Relaxed surfaces of Zr4BN2 (Cmcm)

Miller indices refer to the conventional cell with roughly a = 3.3 Å, b = 10.8 Å, c = 11.2 Å. A slab's termination, or an adsorbate's site, needn't be the most stable one. Unless it was free, the lattice is the bulk crystal's, which may come from another functional.

A (130) slab (10 B, 20 N and 40 Zr atoms), relaxed in r2SCAN:
70
Lattice="7.3304 0 0 0 11.1732 0 0 0 26.3809" pbc="T T F"
Zr 4.311 8.38 7.589
B 1.936 8.38 7.654
Zr 7.19 6.93 8.006
Zr 7.19 9.83 8.006
N 4.936 6.32 8.084
N 4.936 10.44 8.084
N 0.535 0.698 8.471
N 0.535 4.889 8.471
Zr 2.72 5.675 8.459
Zr 2.72 11.085 8.459
Zr 5.685 1.205 8.828
Zr 5.685 4.381 8.828
Zr 1.192 2.793 9.009
B 3.649 2.793 8.955
Zr 2.091 8.38 10.004
B 6.996 8.38 10.016
Zr 4.923 6.901 10.367
Zr 4.923 9.859 10.367
N 2.714 6.288 10.557
N 2.714 10.472 10.557
Zr 0.522 -0.001 10.772
Zr 0.522 5.587 10.772
N 5.651 0.709 10.973
N 5.651 4.877 10.973
Zr 3.437 1.308 11.183
Zr 3.437 4.279 11.183
B 1.364 2.793 11.462
Zr 6.306 2.793 11.531
Zr 7.168 8.38 12.405
B 4.755 8.38 12.455
Zr 2.67 6.877 12.765
Zr 2.67 9.882 12.765
N 0.469 6.304 12.977
N 0.469 10.456 12.977
Zr 5.597 0 13.19
Zr 5.597 5.587 13.19
N 3.395 0.717 13.404
N 3.395 4.869 13.404
Zr 1.194 1.291 13.616
Zr 1.194 4.296 13.616
B 6.439 2.793 13.926
Zr 4.026 2.793 13.976
Zr 4.888 8.38 14.85
B 2.5 8.38 14.919
Zr 0.427 6.895 15.198
Zr 0.427 9.865 15.198
N 5.543 6.296 15.408
N 5.543 10.464 15.408
Zr 3.342 0.001 15.608
Zr 3.342 5.586 15.608
N 1.151 0.702 15.824
N 1.151 4.885 15.824
Zr 6.271 1.314 16.014
Zr 6.271 4.272 16.014
Zr 1.773 2.793 16.377
B 4.199 2.793 16.364
B 0.215 8.38 17.426
Zr 2.672 8.38 17.372
Zr 5.509 6.792 17.553
Zr 5.509 9.968 17.553
Zr 1.144 0.088 17.922
Zr 1.144 5.498 17.922
N 3.329 6.285 17.91
N 3.329 10.475 17.91
N 6.258 0.733 18.297
N 6.258 4.854 18.297
Zr 4.005 1.343 18.375
Zr 4.005 4.244 18.375
B 1.928 2.793 18.727
Zr 6.884 2.793 18.792

A (023) slab (16 B, 32 N and 64 Zr atoms), relaxed in r2SCAN:
112
Lattice="3.3276 0 0 0 39.203 0 0 0 27.2403" pbc="T T F"
Zr 0 35.974 7.714
Zr 1.664 38.728 7.8
Zr 0 2.374 7.978
Zr 0 19.18 7.992
Zr 1.664 21.989 8.054
Zr 0 5.7 8.444
Zr 1.664 25.333 8.474
N 1.664 7.116 8.67
N 0 26.745 8.692
N 1.664 36.761 8.912
N 0 0.44 9.041
B 1.664 3.657 9.081
N 0 17.424 9.105
B 0 23.281 9.141
Zr 0 8.73 9.211
N 1.664 10.328 9.218
N 1.664 20.037 9.162
Zr 1.664 28.36 9.239
N 0 29.947 9.243
Zr 0 11.905 9.553
Zr 1.664 31.528 9.552
B 0 33.363 9.572
B 1.664 13.692 9.684
Zr 0 15.316 10.054
Zr 1.664 34.888 10.216
Zr 0 37.692 10.197
Zr 1.664 18.112 10.325
Zr 1.664 1.293 10.468
Zr 0 20.961 10.547
Zr 0 3.953 10.914
Zr 1.664 6.672 10.97
Zr 1.664 23.616 10.964
Zr 0 26.318 11
Zr 1.664 10.072 11.461
Zr 0 29.717 11.496
N 0 11.641 11.743
B 0 8.202 11.831
N 1.664 31.257 11.763
B 1.664 27.814 11.921
N 0 1.97 11.971
Zr 1.664 13.241 12.04
N 1.664 21.653 12.052
Zr 0 32.84 12.053
N 1.664 4.824 12.219
B 1.664 37.835 12.237
N 0 14.836 12.326
N 0 24.474 12.269
B 0 18.259 12.421
N 1.664 34.411 12.378
Zr 1.664 16.37 12.694
Zr 0 35.975 12.692
Zr 0 0.102 13.175
Zr 1.664 2.846 13.279
Zr 1.664 19.756 13.252
Zr 0 22.51 13.34
Zr 0 5.565 13.622
Zr 1.664 25.312 13.619
Zr 1.664 8.366 13.901
Zr 0 11.121 13.989
Zr 0 28.03 13.961
Zr 1.664 30.774 14.065
Zr 0 14.506 14.546
Zr 1.664 34.104 14.549
B 1.664 12.617 14.819
N 1.664 16.04 14.915
N 0 35.668 14.862
N 1.664 6.402 14.971
N 0 26.052 15.022
B 0 32.244 15.003
N 0 9.223 15.189
Zr 0 17.635 15.2
Zr 1.664 37.239 15.187
B 0 3.062 15.319
N 1.664 28.906 15.27
B 1.664 22.674 15.409
N 1.664 19.235 15.498
N 0 38.822 15.477
Zr 1.664 1.159 15.744
Zr 0 20.804 15.779
Zr 1.664 4.558 16.24
Zr 0 7.26 16.276
Zr 0 24.204 16.271
Zr 1.664 26.923 16.327
Zr 1.664 9.915 16.694
Zr 0 29.583 16.773
Zr 0 12.764 16.915
Zr 1.664 32.387 17.044
Zr 0 35.191 17.024
Zr 1.664 15.56 17.186
B 0 17.184 17.557
Zr 1.664 18.971 17.687
B 1.664 36.717 17.668
Zr 0 38.551 17.688
N 1.664 0.929 17.998
Zr 0 2.517 18.001
N 0 20.548 18.022
Zr 1.664 22.146 18.03
B 1.664 7.595 18.099
N 0 10.839 18.078
N 1.664 13.452 18.135
B 0 27.219 18.159
N 1.664 30.436 18.199
N 0 33.319 18.328
N 1.664 4.131 18.549
N 0 23.76 18.57
Zr 0 5.543 18.766
Zr 1.664 25.176 18.797
Zr 0 8.887 19.186
Zr 1.664 11.696 19.249
Zr 1.664 28.502 19.262
Zr 0 31.352 19.44
Zr 1.664 34.105 19.526

A (132) slab (10 B, 20 N and 40 Zr atoms), relaxed in r2SCAN:
70
Lattice="7.3304 0 0 -2.7986 12.19 0 0 0 25.8099" pbc="T T F"
Zr 1.917 8.118 7.634
Zr 1.288 0.466 8.1
N -0.064 8.779 8.078
B 3.504 0.881 8.198
N 0.576 2.488 8.295
Zr 5.677 1.846 8.447
Zr 5.013 9.086 8.441
N 5.013 3.89 8.52
Zr 2.801 3.126 8.607
Zr -0.144 4.51 8.641
Zr 4.321 6.018 8.84
N 2.732 9.64 8.873
B 1.947 6.204 8.956
Zr 0.599 10.319 9.303
Zr -0.147 7.26 9.775
N 4.953 7.71 10.156
Zr 3.472 11.458 10.167
B -1.462 11.602 10.228
Zr 3.427 0.816 10.581
N 5.668 1.443 10.599
Zr 0.522 2.204 10.701
Zr 2.742 8.23 10.667
N 2.74 2.925 10.785
Zr 4.945 3.554 10.859
B -0.301 5.007 11.074
Zr 2.113 5.083 11.074
N 0.558 8.877 11.117
Zr -1.642 9.302 11.571
Zr 4.947 6.318 11.975
N 2.733 6.748 12.438
B 3.61 10.545 12.417
Zr 1.211 10.528 12.509
N 3.394 0.478 12.837
Zr -1.626 12.054 12.768
Zr 5.597 1.223 12.905
Zr 0.533 7.318 12.905
N 0.47 1.968 12.973
Zr 2.691 2.582 13.042
Zr -0.145 4.108 13.301
B 4.785 4.091 13.393
N -1.668 7.888 13.372
Zr 3.449 8.318 13.835
Zr 2.708 5.334 14.239
N 0.507 5.759 14.693
Zr -1.047 9.553 14.736
B 1.366 9.629 14.736
Zr 3.451 11.082 14.951
N -1.675 11.711 15.025
Zr 3.342 0.242 15.109
Zr 5.654 6.406 15.143
N 5.527 1.003 15.21
Zr 0.437 1.63 15.229
B 2.527 3.034 15.582
Zr 4.924 3.177 15.643
N 3.443 6.926 15.654
Zr 1.213 7.376 16.035
Zr 0.466 4.317 16.506
N 5.663 4.996 16.937
B -0.882 8.432 16.854
Zr 4.075 8.618 16.97
Zr 1.21 10.126 17.168
Zr -1.736 11.51 17.203
N 3.383 10.745 17.29
Zr 5.518 0.6 17.363
Zr 3.383 5.55 17.369
N 0.49 12.148 17.515
B 0.36 1.565 17.612
Zr 2.576 1.98 17.71
N 1.13 5.857 17.731
Zr -0.852 6.518 18.176

A (001) slab (4 B, 8 N and 16 Zr atoms), relaxed in r2SCAN:
28
Lattice="3.3276 0 0 0 10.7368 0 0 0 26.1732" pbc="T T F"
Zr 0 5.883 7.608
B 1.664 4.407 8.095
Zr 0 2.887 8.986
Zr 1.664 8.273 9.026
N 1.664 1.442 9.56
N 0 6.833 9.572
Zr 0 0.07 10.288
Zr 1.664 5.365 10.301
N 0 3.855 10.967
N 1.664 9.263 10.969
Zr 1.664 2.428 11.599
Zr 0 7.842 11.582
B 0 1.114 13.09
Zr 0 4.746 13.094
B 1.664 6.482 13.083
Zr 1.664 10.115 13.079
Zr 1.664 2.473 14.592
Zr 0 7.796 14.574
N 0 3.895 15.204
N 1.664 9.223 15.206
Zr 1.664 5.439 15.885
Zr 0 10.733 15.872
N 1.664 1.464 16.601
N 0 6.811 16.613
Zr 0 2.905 17.147
Zr 1.664 8.256 17.187
B 0 9.775 18.078
Zr 1.664 0.514 18.565

A (023) slab (8 B, 16 N and 32 Zr atoms), relaxed in r2SCAN with the first 23 atoms held:
56
Lattice="3.3276 0 0 1.6638 19.6015 0 0 0 26.8936" pbc="T T F"
Zr 1.664 10.113 11.495
N 3.328 11.637 11.847
N 3.328 2.013 11.969
B 3.328 8.18 11.984
Zr 1.664 13.233 12.09
N 1.664 4.851 12.211
B 3.328 18.286 12.196
N 3.328 14.828 12.334
Zr 1.664 16.352 12.686
Zr 3.328 0.119 13.192
Zr 1.664 2.877 13.273
Zr 3.328 5.637 13.62
Zr 1.664 8.398 13.967
Zr 3.328 11.155 14.049
Zr 3.328 14.524 14.555
N 1.664 16.048 14.907
N 1.664 6.424 15.029
B 1.664 12.591 15.044
Zr 3.328 17.643 15.15
B 3.328 3.095 15.256
N 3.328 9.261 15.271
N 1.664 19.239 15.394
Zr 1.664 1.161 15.746
Zr 1.664 16.435 7.674
Zr 3.328 19.159 7.807
Zr 3.328 2.401 7.987
Zr 3.328 5.741 8.461
N 1.664 7.148 8.692
N 3.328 17.173 8.896
N 3.328 0.466 9.054
B 1.664 3.683 9.083
Zr 3.328 8.761 9.243
N 1.664 10.343 9.242
Zr 3.328 11.909 9.587
B 1.664 13.728 9.596
Zr 3.328 15.272 10.185
Zr 1.664 18.098 10.19
Zr 1.664 1.309 10.482
Zr 3.328 3.986 10.91
Zr 1.664 6.708 11.002
Zr 1.664 4.565 16.241
Zr 3.328 7.289 16.335
Zr 1.664 9.972 16.749
Zr 3.328 12.814 17.016
Zr 1.664 15.591 17.179
B 3.328 17.2 17.518
Zr 1.664 18.979 17.633
N 1.664 0.938 17.997
Zr 3.328 2.521 17.997
N 3.328 10.882 18.148
B 1.664 7.624 18.161
N 1.664 13.499 18.23
N 1.664 4.138 18.554
Zr 3.328 5.542 18.783
Zr 3.328 8.919 19.242
Zr 1.664 11.734 19.337

A (136) slab (14 B, 28 N and 56 Zr atoms), relaxed in r2SCAN:
98
Lattice="7.3304 0 0 -1.0655 18.4023 0 0 0 25.4291" pbc="T T F"
Zr 5.289 4.27 7.688
N 1.587 16.545 7.773
N -0.007 4.91 8.016
Zr 5.854 1.054 8.115
Zr -0.338 16.976 8.103
B 0.74 1.309 8.35
Zr 2.139 5.237 8.432
Zr 3.724 12.125 8.497
Zr 1.615 14.631 8.51
Zr 6.015 9.764 8.615
N 4.465 5.894 8.722
Zr 2.899 2.19 8.961
B 3.829 9.921 9.023
N 1.656 12.358 9.029
N -0.477 14.844 8.956
Zr 6.652 6.477 9.218
N 5.18 2.798 9.25
Zr 2.456 17.536 9.427
Zr 4.706 14.937 9.554
Zr 0.03 3.336 9.749
B 4.866 17.715 9.652
Zr -0.5 12.649 9.76
Zr 1.594 10.218 9.884
Zr 3.839 7.695 9.958
N 2.221 3.964 10.164
B 1.455 7.684 10.163
N 4.562 12.857 10.385
Zr 0.691 0.316 10.529
N 6.692 10.416 10.516
Zr 4.414 4.486 10.553
N 2.892 0.842 10.805
B 2.543 15.576 10.817
Zr 0.123 15.609 11.045
Zr 2.386 13.05 11.062
Zr 5.104 1.413 11.165
Zr 4.508 10.688 11.221
Zr 6.689 8.309 11.422
Zr 1.598 5.734 11.537
B 6.509 5.683 11.518
N -0.043 2.084 11.687
N 2.286 10.878 11.879
Zr 4.651 16.773 11.934
Zr 2.162 2.592 11.983
N 4.458 8.461 12.003
N -0.48 17.304 12.333
B 0.29 13.63 12.403
Zr 5.201 13.646 12.444
Zr 0.114 11.081 12.524
Zr 2.266 8.72 12.715
Zr 1.733 17.921 12.715
Zr 4.418 6.36 12.905
B 4.241 3.811 13.027
Zr 6.661 3.795 12.985
N 5.011 0.137 13.096
N 0.074 8.979 13.427
Zr 2.37 14.848 13.446
Zr 7.211 0.668 13.495
N 2.246 6.562 13.551
N 4.575 15.356 13.742
Zr 2.933 11.706 13.892
B 5.353 11.757 13.911
Zr 5.173 9.131 14.007
Zr 0.024 6.753 14.208
Zr -0.573 16.027 14.264
Zr 4.408 1.832 14.384
Zr 2.146 4.39 14.367
B 1.989 1.865 14.612
N 1.64 16.599 14.624
N 5.17 7.025 14.914
Zr 0.117 12.955 14.876
Zr 3.841 17.124 14.9
N -0.03 4.583 15.044
B 3.076 9.757 15.266
N 2.311 13.477 15.265
Zr 2.938 7.222 15.545
Zr 0.692 9.746 15.471
Zr 5.031 4.791 15.67
Zr 4.502 14.105 15.68
B 5.931 18.128 15.777
Zr 7.156 2.504 15.875
Zr 1.011 18.307 16.002
Zr 5.21 10.964 16.211
N -0.648 14.643 16.179
N 2.875 5.083 16.4
B 0.703 7.519 16.406
N 5.009 2.597 16.473
Zr 1.633 15.251 16.468
N 0.067 11.547 16.707
Zr 5.847 7.677 16.815
Zr 2.917 2.81 16.919
Zr 0.808 5.315 16.932
Zr 2.393 12.204 16.997
B 3.792 16.131 17.079
Zr 4.87 0.465 17.326
Zr 6.008 16.387 17.314
N 4.539 12.53 17.413
N 2.945 0.895 17.656
Zr -0.757 13.17 17.741

A (001) slab (2 B, 4 N and 8 Zr atoms), relaxed in r2SCAN with the first 6 atoms held:
14
Lattice="3.3276 0 0 1.6638 5.3684 0 0 0 24.6686" pbc="T T F"
Zr 0 0 10.293
N 3.328 3.919 11.003
Zr 1.664 2.466 11.582
B 3.328 1.156 13.087
Zr 3.328 4.778 13.087
Zr 1.664 2.466 14.591
Zr 1.664 0.566 7.611
B 1.664 4.436 8.048
Zr 3.328 2.96 8.986
N 1.664 1.454 9.577
N 3.328 3.891 15.216
Zr 3.328 0.033 15.894
N 1.664 1.476 16.643
Zr 3.328 2.84 17.115

A (133) slab (10 B, 20 N and 40 Zr atoms), relaxed in r2SCAN with the first 25 atoms held:
70
Lattice="7.3304 0 0 -0.5327 13.3526 0 0 0 25.0471" pbc="T T F"
Zr 0.14 12.844 10.63
N 2.195 5.395 10.754
Zr 4.392 6.005 10.879
N 4.46 10.217 10.996
B 6.483 7.443 11.429
Zr 1.565 7.459 11.405
Zr 2.266 10.684 11.578
B 5.911 0.572 11.728
Zr 3.499 0.556 11.752
N 0.071 11.151 12.16
Zr 0.673 2.01 12.278
N 2.87 2.62 12.403
Zr 4.392 8.523 12.527
Zr 5.065 3.34 12.598
Zr 5.205 11.51 12.67
N -0.071 4.061 12.793
Zr 2.126 4.671 12.918
N 2.195 8.883 13.036
Zr 6.63 6.125 13.444
B 4.218 6.109 13.469
Zr 0 9.35 13.618
Zr 0.701 12.574 13.791
B 3.113 12.59 13.767
N 5.136 9.816 14.2
Zr 5.738 0.675 14.317
Zr 0.777 3.368 7.703
Zr 7.146 0.12 7.764
B 2.957 3.829 7.874
N 0.027 5.355 8.249
N 5.151 0.385 8.266
Zr 5.143 4.695 8.284
Zr 3.008 0.77 8.479
Zr 1.45 11.064 8.492
Zr 2.24 5.958 8.64
N 4.481 6.71 8.68
Zr 6.649 7.306 8.907
N 6.713 11.666 8.936
Zr 3.807 8.748 9.423
B 0.823 1.769 9.47
B 1.423 8.893 9.45
Zr 4.515 11.994 9.554
Zr 5.731 1.919 9.741
N 2.305 12.455 10.022
Zr 2.872 3.298 10.206
N 5.101 3.973 10.359
Zr 6.659 9.874 10.464
Zr -0.031 4.736 10.591
N 0.605 1.305 14.432
Zr 2.805 2.028 14.616
Zr 2.166 7.162 14.557
Zr 2.93 10.213 14.67
N 4.996 2.728 14.85
Zr -0.121 3.357 14.963
N 0.033 7.564 15.213
B 1.936 4.549 15.428
Zr 4.337 4.806 15.529
B 0.829 11.103 15.694
Zr 4.983 8.056 15.776
Zr 5.793 11.28 15.786
N 2.817 8.486 16.064
Zr 2.95 12.755 16.261
N 5.111 13.327 16.517
Zr 0.555 0.748 16.553
Zr -0.176 5.848 16.623
Zr 0.883 8.999 16.678
N 5.2 6.245 16.763
N 2.763 1.357 16.931
Zr 5.007 1.995 16.924
B 7.207 2.87 17.348
Zr 2.062 3.327 17.433

A (012) slab (10 B, 20 N and 40 Zr atoms), relaxed in r2SCAN with the first 26 atoms held:
70
Lattice="3.3276 0 0 0 24.2066 0 0 0 27.9348" pbc="T T F"
B 1.664 24.075 12.195
Zr 0 12.474 12.456
Zr 0 15.88 12.532
Zr 1.664 4.164 12.733
Zr 0 6.946 12.728
Zr 1.664 9.728 12.723
N 1.664 17.436 12.688
Zr 0 19.049 12.728
N 1.664 20.663 12.768
Zr 0 22.219 12.925
Zr 0 1.418 13.001
B 1.664 14.024 13.262
N 0 10.75 13.908
N 1.664 7.905 14.027
B 0 4.631 14.673
Zr 1.664 17.236 14.934
Zr 1.664 20.642 15.01
N 0 1.218 15.246
Zr 0 8.926 15.211
Zr 1.664 11.708 15.206
Zr 0 14.491 15.201
N 0 22.198 15.166
Zr 1.664 23.812 15.206
Zr 1.664 2.775 15.403
Zr 1.664 6.181 15.479
B 0 18.786 15.74
Zr 0 3.02 7.553
Zr 0 6.358 7.601
Zr 1.664 0.173 7.727
N 1.664 7.789 7.655
N 1.664 11.047 7.789
Zr 0 21.665 7.946
Zr 0 9.423 8.006
Zr 0 12.477 8.018
B 1.664 4.414 8.497
N 0 1.235 8.852
N 1.664 22.566 9.065
Zr 1.664 7.658 10.002
Zr 1.664 11.083 10.105
Zr 1.664 2.254 10.162
N 0 12.677 10.162
Zr 1.664 14.366 10.217
N 0 15.878 10.249
B 0 19.266 10.188
Zr 0 23.638 10.228
Zr 0 4.956 10.263
Zr 1.664 17.493 10.412
Zr 1.664 20.86 10.588
B 0 9.228 10.763
N 1.664 5.987 11.461
N 0 3.122 11.556
N 1.664 15.487 16.394
N 0 12.656 16.55
B 1.664 9.488 16.976
Zr 0 1.257 17.501
Zr 0 4.406 17.47
Zr 0 22.071 17.479
Zr 1.664 19.328 17.636
B 1.664 23.698 17.603
N 1.664 2.837 17.669
Zr 0 16.531 17.683
N 1.664 6.082 17.821
Zr 1.664 13.726 17.761
Zr 0 7.505 17.865
Zr 0 10.903 17.866
N 0 20.183 18.773
N 1.664 17.556 18.989
B 0 14.685 19.239
Zr 0 18.586 20.065
Zr 1.664 15.821 20.322

A (021) slab (12 B, 24 N and 48 Zr atoms), relaxed in r2SCAN:
84
Lattice="3.3276 0 0 0 24.7919 0 0 0 29.5166" pbc="T T F"
Zr 0 24.684 7.78
Zr 1.664 17.891 8.128
Zr 0 5.394 8.222
Zr 1.664 21.996 8.248
Zr 0 9.44 8.289
N 1.664 19.89 8.406
N 0 7.409 8.459
N 1.664 1.259 8.551
N 0 13.821 8.78
Zr 1.664 14.882 9.43
Zr 0 2.458 9.523
B 0 17.19 9.665
B 1.664 4.658 9.792
B 1.664 10.101 9.805
B 0 22.789 9.762
Zr 0 19.796 9.925
Zr 1.664 7.338 9.989
Zr 0 12.277 10.141
Zr 1.664 24.701 10.343
N 1.664 13.437 11.16
N 0 1.13 11.342
Zr 1.664 17.476 11.509
N 1.664 19.73 11.544
Zr 0 5.065 11.608
N 0 7.308 11.616
Zr 0 9.529 11.599
Zr 1.664 21.976 11.613
Zr 0 14.586 12.379
Zr 1.664 2.257 12.461
Zr 1.664 11.9 12.944
Zr 0 24.345 13.037
Zr 0 19.823 13.106
Zr 1.664 7.427 13.175
N 1.664 9.657 13.169
N 1.664 15.942 13.238
N 0 22.068 13.16
N 0 3.573 13.358
Zr 0 17.094 14.3
Zr 1.664 4.738 14.414
B 0 12.757 14.464
B 1.664 0.396 14.572
Zr 0 9.685 14.758
Zr 1.664 22.081 14.758
B 1.664 18.975 14.944
B 0 6.614 15.053
Zr 1.664 14.633 15.102
Zr 0 2.277 15.217
N 0 15.797 16.158
N 1.664 3.429 16.278
N 1.664 9.714 16.348
Zr 1.664 11.944 16.342
N 0 22.094 16.357
Zr 0 24.339 16.411
Zr 0 19.818 16.479
Zr 1.664 7.471 16.572
Zr 0 4.785 17.137
Zr 1.664 17.114 17.055
Zr 0 9.842 17.918
N 0 12.063 17.901
Zr 0 14.306 17.909
Zr 1.664 22.187 17.904
Zr 1.664 1.895 18.007
N 1.664 24.433 17.973
N 0 18.241 18.174
N 1.664 5.934 18.356
Zr 1.664 19.462 19.174
Zr 0 7.093 19.375
Zr 1.664 12.033 19.527
Zr 0 24.367 19.591
B 1.664 9.27 19.711
B 1.664 14.713 19.724
B 0 21.374 19.754
B 0 2.181 19.852
Zr 0 16.913 19.993
Zr 1.664 4.489 20.087
N 0 5.55 20.736
N 1.664 18.112 20.966
N 0 11.961 21.058
N 1.664 24.273 21.111
Zr 0 9.931 21.228
Zr 0 13.977 21.294
Zr 1.664 22.167 21.268
Zr 1.664 1.48 21.389
Zr 0 19.479 21.736

A (133) slab (10 B, 20 N and 40 Zr atoms), relaxed in r2SCAN with the first 28 atoms held:
70
Lattice="7.3304 0 0 -0.5327 13.3526 0 0 0 25.6291" pbc="T T F"
Zr 5.738 10.025 10.821
N 0.604 10.635 10.946
Zr 2.658 3.186 11.069
Zr 2.799 11.356 11.141
Zr 3.472 6.173 11.212
N 4.993 12.076 11.336
Zr -0.14 12.686 11.461
N 0.461 3.545 11.578
B 2.484 0.772 12.011
Zr 4.897 0.787 11.987
Zr 5.597 4.012 12.16
Zr 6.298 7.237 12.334
B 1.38 7.253 12.31
N 3.403 4.479 12.742
Zr 3.472 8.691 12.86
N 5.669 9.301 12.985
Zr 0.392 1.852 13.109
Zr 0.533 10.021 13.18
Zr 1.206 4.838 13.252
N 2.727 10.741 13.375
Zr 4.924 11.352 13.5
N 5.526 2.211 13.618
Zr 2.098 12.806 14.026
B -0.314 12.79 14.051
Zr 3.331 2.678 14.2
B 6.444 5.918 14.349
Zr 4.032 5.902 14.373
N 1.137 3.145 14.782
N 4.68 6.17 7.781
Zr 2.713 6.745 8.315
Zr 3.591 10.095 8.288
B 5.797 10.456 8.462
N 2.854 12.047 8.821
N 0.603 7.049 8.855
Zr 5.819 7.464 8.94
Zr 0.63 11.382 8.868
Zr 4.758 4.484 8.987
Zr 5.064 12.657 9.227
N 0.5 0.047 9.257
Zr 2.683 0.64 9.492
N 2.719 4.972 9.542
B 4.776 2.143 9.994
Zr 7.16 2.077 9.99
Zr 0.525 5.324 10.139
B 3.653 8.503 10.095
Zr 1.226 8.582 10.285
N 5.624 5.786 10.565
Zr 1.195 7.371 14.836
N 3.401 7.976 15.003
Zr 5.493 0.462 15.175
Zr 5.597 8.709 15.186
Zr 6.261 3.527 15.261
N 0.463 9.429 15.409
Zr 2.678 10.03 15.525
N 3.343 0.889 15.783
B 4.73 11.3 16
Zr -0.201 11.459 16.026
Zr 1.036 1.403 16.268
B 4.164 4.422 16.288
Zr 1.794 4.638 16.343
N 6.182 1.792 16.649
Zr 6.285 6.101 16.839
N 1.114 6.682 17.074
Zr 3.338 7.465 17.134
Zr 2.638 12.438 17.147
Zr 4.211 2.278 17.254
N 5.558 8.055 17.512
Zr 0.465 8.722 17.48
B 2.669 9.624 17.904
Zr 4.87 10.043 17.997

A (012) slab (10 B, 20 N and 40 Zr atoms), relaxed in r2SCAN:
70
Lattice="3.3276 0 0 0 24.2066 0 0 0 27.271" pbc="T T F"
N 0 3.224 7.911
Zr 0 12.583 8.466
Zr 0 15.903 8.5
Zr 1.664 4.13 8.632
Zr 1.664 9.772 8.646
N 1.664 17.334 8.554
Zr 0 7.107 8.702
N 1.664 20.546 8.728
B 1.664 23.888 8.751
Zr 0 1.328 8.908
Zr 0 18.977 8.911
Zr 0 22.13 8.857
B 1.664 13.98 9.406
N 0 10.8 9.778
N 1.664 7.956 9.96
B 0 4.587 10.896
Zr 1.664 17.176 10.896
Zr 1.664 20.605 10.994
Zr 0 8.994 11.138
Zr 1.664 11.823 11.058
N 0 22.174 11.08
Zr 1.664 23.789 11.136
N 0 1.195 11.2
Zr 0 14.495 11.176
Zr 1.664 2.784 11.36
Zr 1.664 6.2 11.428
B 0 18.774 11.616
N 1.664 15.521 12.369
N 0 12.669 12.469
B 1.664 9.359 13.155
Zr 0 1.181 13.447
Zr 0 21.992 13.396
N 1.664 2.742 13.575
Zr 0 4.367 13.635
Zr 0 16.471 13.635
Zr 1.664 19.238 13.617
N 1.664 5.992 13.696
Zr 1.664 13.703 13.654
Zr 0 7.554 13.824
Zr 0 10.949 13.875
B 1.664 23.582 14.116
N 0 20.273 14.802
N 1.664 17.42 14.902
B 0 14.167 15.655
Zr 1.664 2.535 15.843
Zr 1.664 5.951 15.911
N 0 7.54 16.071
Zr 1.664 9.152 16.135
Zr 0 18.446 16.094
Zr 0 23.948 16.133
N 0 10.767 16.191
Zr 1.664 21.118 16.213
Zr 1.664 12.336 16.277
B 0 4.148 16.375
Zr 1.664 15.765 16.375
N 1.664 0.779 17.311
N 0 22.142 17.493
B 1.664 18.962 17.865
Zr 0 7.407 18.363
Zr 0 10.811 18.414
Zr 0 13.964 18.36
B 1.664 9.053 18.52
N 1.664 12.395 18.543
Zr 0 1.628 18.569
Zr 1.664 4.604 18.639
Zr 1.664 23.169 18.625
N 1.664 15.607 18.717
Zr 0 17.038 18.771
Zr 0 20.359 18.805
N 0 5.511 19.36
